Relaxed structures from a DFT study of EtSH adsorbed on amorphous Si3N4 with 4.3 NH2 and 4.3 NH per nm²

They can include metastable forms and reference structures, such as a clean host or a free molecule. Learned potentials proposed many of the starting structures, and made any amorphous part.

A slab (C2H34N46SSi31), relaxed in r2SCAN+rVV10 with the first 39 atoms held:
114
Lattice="10.7284 0 0 0.5929 10.8538 0 0 0 30" pbc="T T F"
H 2.188 4.547 5
H 5.754 2.33 5.18
H 10.494 4.261 5.169
H 3.997 7.335 5.398
H 6.981 8.052 5.417
H 3.483 2.948 5.589
H 6.258 10.457 5.727
H 5.228 4.859 5.786
Si 1.007 4.577 5.898
H 1.956 8.568 6.009
H 10.335 1.802 6.179
N 3.734 6.919 6.282
Si 5.192 1.868 6.478
N 3.711 2.662 6.536
N 8.811 6.255 6.483
H 2.967 10.382 6.474
N 5.474 0.144 6.553
H 8.732 0.884 6.606
H 11.187 8.916 6.608
N 0.959 6.191 6.706
Si 7.428 7.49 6.714
N 8.138 0.096 6.828
Si 4.791 5.75 6.882
Si 2.231 7.385 6.867
N 10.335 8.554 7.019
N 1.193 3.546 7.276
Si 10.277 6.88 7.401
N 3.258 10.443 7.433
Si 10.619 2.415 7.501
N 6.178 6.616 7.522
Si 6.697 0.455 7.707
N 6.376 2.136 7.84
Si 2.889 3.427 7.774
Si 9.291 9.658 7.783
Si 8.696 4.95 7.914
N 7.897 8.588 7.904
N 9.094 3.269 7.985
N 3.942 4.813 8.137
N 2.371 7.853 8.543
Si 2.263 0.795 8.617
N 0.542 1.14 8.563
Si 3.486 9.261 8.63
Si 7.494 3.03 8.84
N 9.802 5.962 8.787
N 7.274 4.742 8.893
N 3.079 2.263 8.999
N 4.979 8.627 8.998
Si 6.637 8.919 9.038
Si 6.423 6.201 9.216
N 7.102 10.531 9.341
N 9.645 10.527 9.311
Si 3.92 5.096 9.821
N 3.425 10.558 9.809
Si 10.524 0.271 9.896
Si 1.965 7.07 10.1
N 7.026 7.595 10.106
N 5.009 6.284 10.24
N 2.295 5.345 10.269
Si 10.034 5.745 10.448
N 7.782 2.462 10.461
Si 8.425 10.338 10.506
Si 3.658 2.447 10.623
N 4.636 3.795 10.606
Si 4.708 7.943 10.617
N 0.964 9.683 10.604
N 10.524 4.11 10.819
N 0.384 7.052 10.761
N 3.035 7.995 11.139
N 4.739 1.265 11.239
N 10.479 1.358 11.27
Si 9.424 2.774 11.277
Si 4.376 10.704 11.267
Si 1.456 4.254 11.371
Si 10.638 8.577 11.416
N 8.964 8.862 11.358
Si 6.447 1.771 11.549
H 5.064 4.054 11.488
N 8.73 6.028 11.515
Si 7.92 7.514 11.548
N 2.226 2.7 11.583
N 5.251 9.275 11.598
Si 2.143 9.372 11.832
N 7.381 0.383 11.892
Si 1.266 1.403 12.227
H 8.573 5.318 12.223
N 2.938 10.836 12.317
H 5.808 9.125 12.434
H 7.873 10.678 12.727
N 6.195 2.804 12.885
N 8.991 3.225 12.897
N 1.567 4.982 12.947
N 0.859 8.816 12.871
H 1.154 5.905 13.023
N 7.048 7.664 13.036
H 6.81 3.553 13.158
H 6.387 6.919 13.256
H 8.464 2.527 13.409
H 5.311 2.803 13.367
H 9.833 3.41 13.434
H 3.471 5.209 13.601
H 0.96 8.161 13.632
H 1.247 4.391 13.706
H 3.617 7.712 13.714
N 0.781 1.853 13.828
H 7.649 7.804 13.839
H 10.728 1.312 14.178
S 4.567 5.608 14.321
H 1.537 1.769 14.498
C 3.912 7.277 14.671
H 4.76 7.855 15.04
H 1.939 6.67 15.317
C 2.769 7.287 15.669
H 2.403 8.307 15.816
H 3.086 6.889 16.634

A slab (C2H34N46SSi31), relaxed in r2SCAN+rVV10 with the first 39 atoms held:
114
Lattice="10.7284 0 0 0.5929 10.8538 0 0 0 30" pbc="T T F"
H 2.188 4.547 5
H 5.754 2.33 5.18
H 10.494 4.261 5.169
H 3.997 7.335 5.398
H 6.981 8.052 5.417
H 3.483 2.948 5.589
H 6.258 10.457 5.727
H 5.228 4.859 5.786
Si 1.007 4.577 5.898
H 1.956 8.568 6.009
H 10.335 1.802 6.179
N 3.734 6.919 6.282
Si 5.192 1.868 6.478
N 3.711 2.662 6.536
N 8.811 6.255 6.483
H 2.967 10.382 6.474
N 5.474 0.144 6.553
H 8.732 0.884 6.606
H 11.187 8.916 6.608
N 0.959 6.191 6.706
Si 7.428 7.49 6.714
N 8.138 0.096 6.828
Si 4.791 5.75 6.882
Si 2.231 7.385 6.867
N 10.335 8.554 7.019
N 1.193 3.546 7.276
Si 10.277 6.88 7.401
N 3.258 10.443 7.433
Si 10.619 2.415 7.501
N 6.178 6.616 7.522
Si 6.697 0.455 7.707
N 6.376 2.136 7.84
Si 2.889 3.427 7.774
Si 9.291 9.658 7.783
Si 8.696 4.95 7.914
N 7.897 8.588 7.904
N 9.094 3.269 7.985
N 3.942 4.813 8.137
N 2.371 7.853 8.543
Si 2.262 0.795 8.616
N 0.54 1.139 8.561
Si 3.485 9.261 8.629
Si 7.496 3.029 8.839
N 9.802 5.961 8.788
N 7.274 4.741 8.893
N 3.077 2.262 8.998
N 4.979 8.626 8.999
Si 6.637 8.917 9.039
Si 6.423 6.201 9.217
N 7.101 10.531 9.342
N 9.644 10.525 9.312
Si 3.92 5.097 9.821
N 3.425 10.558 9.809
Si 10.524 0.27 9.896
Si 1.963 7.071 10.1
N 7.03 7.592 10.104
N 5.01 6.284 10.245
N 2.294 5.347 10.266
N 7.787 2.459 10.459
Si 10.034 5.746 10.451
Si 8.424 10.336 10.506
Si 3.658 2.448 10.621
N 4.634 3.794 10.599
Si 4.704 7.943 10.618
N 0.963 9.681 10.603
N 10.527 4.113 10.83
N 11.111 7.053 10.762
N 3.032 7.995 11.141
N 4.741 1.266 11.237
N 10.482 1.357 11.27
Si 9.43 2.772 11.277
Si 4.377 10.705 11.264
Si 1.463 4.259 11.377
Si 10.634 8.578 11.415
N 8.96 8.861 11.361
Si 6.45 1.769 11.543
H 5.097 4.024 11.472
N 8.727 6.027 11.517
N 2.227 2.702 11.582
Si 7.915 7.512 11.55
N 5.255 9.276 11.593
Si 2.141 9.373 11.833
N 7.384 0.383 11.894
Si 1.27 1.403 12.226
H 8.57 5.32 12.227
N 2.939 10.836 12.315
H 5.785 9.119 12.445
H 7.855 10.666 12.718
N 6.194 2.84 12.845
N 9.002 3.206 12.905
N 1.597 4.992 12.949
N 0.851 8.823 12.87
H 1.185 5.914 13.03
N 7.045 7.662 13.042
H 6.879 3.499 13.177
H 6.387 6.924 13.288
H 8.519 2.472 13.412
H 5.375 2.768 13.425
H 9.849 3.407 13.428
H 3.673 5.136 13.506
H 0.951 8.169 13.632
H 1.294 4.401 13.715
N 0.793 1.853 13.831
H 3.338 7.824 13.846
H 7.648 7.825 13.839
H 10.755 1.296 14.191
S 4.685 5.275 14.409
H 1.561 1.778 14.489
H 4.737 8.295 14.795
C 3.738 7.862 14.86
C 3.782 6.466 15.455
H 3.111 8.528 15.46
H 2.78 6.065 15.613
H 4.29 6.457 16.421

A slab (C2H34N46SSi31), relaxed in r2SCAN+rVV10 with the first 39 atoms held:
114
Lattice="10.7284 0 0 0.5929 10.8538 0 0 0 30" pbc="T T F"
H 2.188 4.547 5
H 5.754 2.33 5.18
H 10.494 4.261 5.169
H 3.997 7.335 5.398
H 6.981 8.052 5.417
H 3.483 2.948 5.589
H 6.258 10.457 5.727
H 5.228 4.859 5.786
Si 1.007 4.577 5.898
H 1.956 8.568 6.009
H 10.335 1.802 6.179
N 3.734 6.919 6.282
Si 5.192 1.868 6.478
N 3.711 2.662 6.536
N 8.811 6.255 6.483
H 2.967 10.382 6.474
N 5.474 0.144 6.553
H 8.732 0.884 6.606
H 11.187 8.916 6.608
N 0.959 6.191 6.706
Si 7.428 7.49 6.714
N 8.138 0.096 6.828
Si 4.791 5.75 6.882
Si 2.231 7.385 6.867
N 10.335 8.554 7.019
N 1.193 3.546 7.276
Si 10.277 6.88 7.401
N 3.258 10.443 7.433
Si 10.619 2.415 7.501
N 6.178 6.616 7.522
Si 6.697 0.455 7.707
N 6.376 2.136 7.84
Si 2.889 3.427 7.774
Si 9.291 9.658 7.783
Si 8.696 4.95 7.914
N 7.897 8.588 7.904
N 9.094 3.269 7.985
N 3.942 4.813 8.137
N 2.371 7.853 8.543
Si 2.264 0.795 8.617
N 0.543 1.141 8.561
Si 3.484 9.26 8.628
Si 7.495 3.03 8.841
N 9.798 5.965 8.788
N 7.275 4.743 8.894
N 3.08 2.261 8.998
N 4.979 8.624 8.988
Si 6.634 8.923 9.032
Si 6.419 6.2 9.218
N 7.101 10.533 9.342
N 9.645 10.532 9.307
Si 3.914 5.092 9.821
N 3.427 10.557 9.809
Si 10.523 0.275 9.894
Si 1.969 7.064 10.097
N 7 7.606 10.12
N 5.006 6.277 10.243
N 2.289 5.341 10.261
Si 10.039 5.745 10.449
N 7.783 2.461 10.461
Si 8.428 10.34 10.502
Si 3.65 2.445 10.626
N 4.631 3.79 10.604
Si 4.724 7.942 10.61
N 0.966 9.685 10.596
N 10.526 4.113 10.822
N 0.389 7.051 10.757
N 3.042 7.996 11.134
N 4.739 1.266 11.243
N 10.473 1.357 11.269
Si 9.429 2.778 11.276
N 8.972 8.86 11.34
Si 4.374 10.706 11.268
Si 1.462 4.259 11.393
Si 10.644 8.575 11.407
Si 6.447 1.772 11.55
H 5.064 4.044 11.484
N 8.728 6.034 11.512
Si 7.923 7.519 11.546
N 2.219 2.692 11.582
N 5.233 9.272 11.612
Si 2.144 9.374 11.822
N 7.375 0.378 11.891
Si 1.26 1.398 12.229
H 8.571 5.326 12.222
H 5.937 9.183 12.337
N 2.937 10.835 12.314
H 7.893 10.682 12.735
N 6.201 2.818 12.876
N 9.002 3.227 12.9
N 0.863 8.812 12.863
N 1.602 4.967 12.95
N 7.076 7.718 13.041
H 1.249 5.898 13.11
H 6.858 3.524 13.164
H 6.304 7.106 13.293
H 3.448 7.219 13.306
H 8.525 2.507 13.43
H 5.318 2.841 13.358
H 9.841 3.471 13.416
H 0.977 8.139 13.607
N 0.772 1.812 13.836
H 1.461 4.374 13.755
H 7.682 7.823 13.845
H 10.687 1.3 14.155
H 4.818 9.088 14.286
H 1.51 1.674 14.516
S 3.908 6.88 14.53
H 2.442 9.558 14.92
C 4.352 8.555 15.114
C 3.185 9.339 15.688
H 5.119 8.389 15.873
H 3.539 10.294 16.089
H 2.699 8.786 16.494

A slab (C2H34N46SSi31), relaxed in r2SCAN+rVV10 with the first 39 atoms held:
114
Lattice="10.7284 0 0 0.5929 10.8538 0 0 0 30" pbc="T T F"
H 2.188 4.547 5
H 5.754 2.33 5.18
H 10.494 4.261 5.169
H 3.997 7.335 5.398
H 6.981 8.052 5.417
H 3.483 2.948 5.589
H 6.258 10.457 5.727
H 5.228 4.859 5.786
Si 1.007 4.577 5.898
H 1.956 8.568 6.009
H 10.335 1.802 6.179
N 3.734 6.919 6.282
Si 5.192 1.868 6.478
N 3.711 2.662 6.536
N 8.811 6.255 6.483
H 2.967 10.382 6.474
N 5.474 0.144 6.553
H 8.732 0.884 6.606
H 11.187 8.916 6.608
N 0.959 6.191 6.706
Si 7.428 7.49 6.714
N 8.138 0.096 6.828
Si 4.791 5.75 6.882
Si 2.231 7.385 6.867
N 10.335 8.554 7.019
N 1.193 3.546 7.276
Si 10.277 6.88 7.401
N 3.258 10.443 7.433
Si 10.619 2.415 7.501
N 6.178 6.616 7.522
Si 6.697 0.455 7.707
N 6.376 2.136 7.84
Si 2.889 3.427 7.774
Si 9.291 9.658 7.783
Si 8.696 4.95 7.914
N 7.897 8.588 7.904
N 9.094 3.269 7.985
N 3.942 4.813 8.137
N 2.371 7.853 8.543
Si 2.26 0.794 8.616
N 0.538 1.134 8.557
Si 3.487 9.261 8.629
Si 7.498 3.028 8.834
N 9.802 5.96 8.786
N 7.274 4.74 8.892
N 3.068 2.264 9.003
N 4.98 8.625 9.001
Si 6.639 8.917 9.04
Si 6.424 6.199 9.216
N 7.101 10.531 9.343
N 9.644 10.517 9.314
Si 3.919 5.098 9.824
N 3.427 10.559 9.808
Si 10.525 0.264 9.893
Si 1.962 7.071 10.1
N 7.038 7.589 10.099
N 5.013 6.284 10.249
N 2.294 5.348 10.273
N 7.793 2.452 10.448
Si 10.038 5.742 10.447
Si 8.423 10.341 10.51
Si 3.651 2.449 10.626
N 4.624 3.794 10.601
Si 4.701 7.945 10.617
N 0.967 9.679 10.607
N 10.528 4.108 10.817
N 11.108 7.056 10.756
N 3.033 7.991 11.145
N 4.74 1.271 11.246
N 10.482 1.352 11.261
Si 9.433 2.768 11.265
Si 4.377 10.708 11.265
Si 1.458 4.261 11.384
Si 10.636 8.577 11.419
N 8.959 8.866 11.373
Si 6.452 1.781 11.538
H 5.101 4.003 11.475
N 8.73 6.023 11.514
Si 7.923 7.51 11.542
N 2.222 2.699 11.598
N 5.261 9.278 11.588
Si 2.144 9.368 11.838
N 7.38 0.391 11.898
Si 1.261 1.394 12.231
H 8.594 5.324 12.237
N 2.941 10.833 12.316
H 5.767 9.12 12.453
H 7.843 10.671 12.72
N 6.223 2.919 12.786
N 9.013 3.201 12.898
N 1.57 4.998 12.947
N 0.857 8.816 12.874
H 1.276 5.965 12.991
N 7.037 7.64 13.031
H 6.987 3.505 13.086
H 6.401 6.88 13.243
H 8.546 2.451 13.397
H 9.875 3.373 13.41
H 5.508 2.798 13.491
H 4.291 5.647 13.581
H 0.957 8.161 13.635
H 1.166 4.469 13.711
N 0.734 1.826 13.818
H 7.622 7.799 13.843
H 3.217 3.308 13.862
H 10.711 1.241 14.161
H 1.466 1.851 14.52
C 4.641 5.71 14.614
H 5.661 5.322 14.667
H 4.651 6.765 14.906
S 3.673 3.143 15.124
C 3.722 4.921 15.525
H 2.705 5.31 15.482
H 4.054 4.962 16.564
